Relaxed crystal structures

MnF2 (P42/mnm), relaxed in r2SCAN+rVV10:
{"group": "P4_2/mnm", "cell": {"a": 4.844, "c": 3.288}, "sites": [["Mn", "2a", 0, 0, 0], ["F", "4f", 0.3037, 0.3037, 0]]}

MnF4 (Cmce), relaxed in r2SCAN+rVV10:
{"group": "Cmce", "cell": {"a": 5.259, "b": 9.443, "c": 4.48}, "sites": [["Mn", "4a", 0, 0, 0], ["F", "8e", 0.25, 0.0745, 0.25], ["F", "8f", 0, 0.1565, 0.799]]}

MnF4 (Fdd2), relaxed in r2SCAN+rVV10:
{"group": "Fdd2", "cell": {"a": 8.999, "b": 8.812, "c": 5.562}, "sites": [["Mn", "8a", 0, 0, 0], ["F", "16b", 0.1515, 0.1424, 0.9915], ["F", "16b", 0.9056, 0.106, 0.2054]]}

MnF2 (Pbcn), relaxed in r2SCAN+rVV10:
{"group": "Pbcn", "cell": {"a": 4.94, "b": 5.748, "c": 5.309}, "sites": [["Mn", "4c", 0, 0.1739, 0.25], ["F", "8d", 0.2698, 0.3968, 0.4223]]}

MnSb2 (Pnnm), relaxed in r2SCAN+rVV10:
{"group": "Pnnm", "cell": {"a": 6.067, "b": 7.002, "c": 3.344}, "sites": [["Mn", "2a", 0, 0, 0], ["Sb", "4g", 0.176, 0.3648, 0]]}

MnSb2 (I212121), relaxed in r2SCAN+rVV10:
{"group": "I2_12_12_1", "cell": {"a": 4.729, "b": 7.9, "c": 8.982}, "sites": [["Mn", "4a", 0.0984, 0, 0.25], ["Sb", "4b", 0.25, 0.5067, 0], ["Sb", "4c", 0, 0.25, 0.6968]]}

MnSb2 (P43212), relaxed in r2SCAN+rVV10:
{"group": "P4_32_12", "cell": {"a": 6.74, "c": 7.412}, "sites": [["Mn", "4a", 0.0572, 0.0572, 0], ["Sb", "8b", 0.1612, 0.3411, 0.2498]]}

MnSb4 (P21/c), relaxed in r2SCAN+rVV10:
{"group": "P2_1/c", "cell": {"a": 5.818, "b": 5.917, "c": 8.371, "beta": 99.32}, "sites": [["Mn", "2a", 0, 0, 0], ["Sb", "4e", 0.1903, 0.2997, 0.2465], ["Sb", "4e", 0.3682, 0.6607, 0.0777]]}

Mn2SbF (P4/mmm), relaxed in r2SCAN+rVV10:
{"group": "P4/mmm", "cell": {"a": 4.402, "c": 3.749}, "sites": [["Mn", "2e", 0, 0.5, 0.5], ["Sb", "1a", 0, 0, 0], ["F", "1d", 0.5, 0.5, 0.5]]}

BaMnSb2 (Imm2), relaxed in r2SCAN+rVV10:
{"group": "Imm2", "cell": {"a": 24.339, "b": 4.459, "c": 4.504}, "sites": [["Ba", "4c", 0.1135, 0, 0], ["Mn", "4c", 0.2504, 0, 0.4991], ["Sb", "4c", 0.3163, 0, -0.0009], ["Sb", "2a", 0, 0, 0.4916], ["Sb", "2b", 0, 0.5, 0.0614]]}
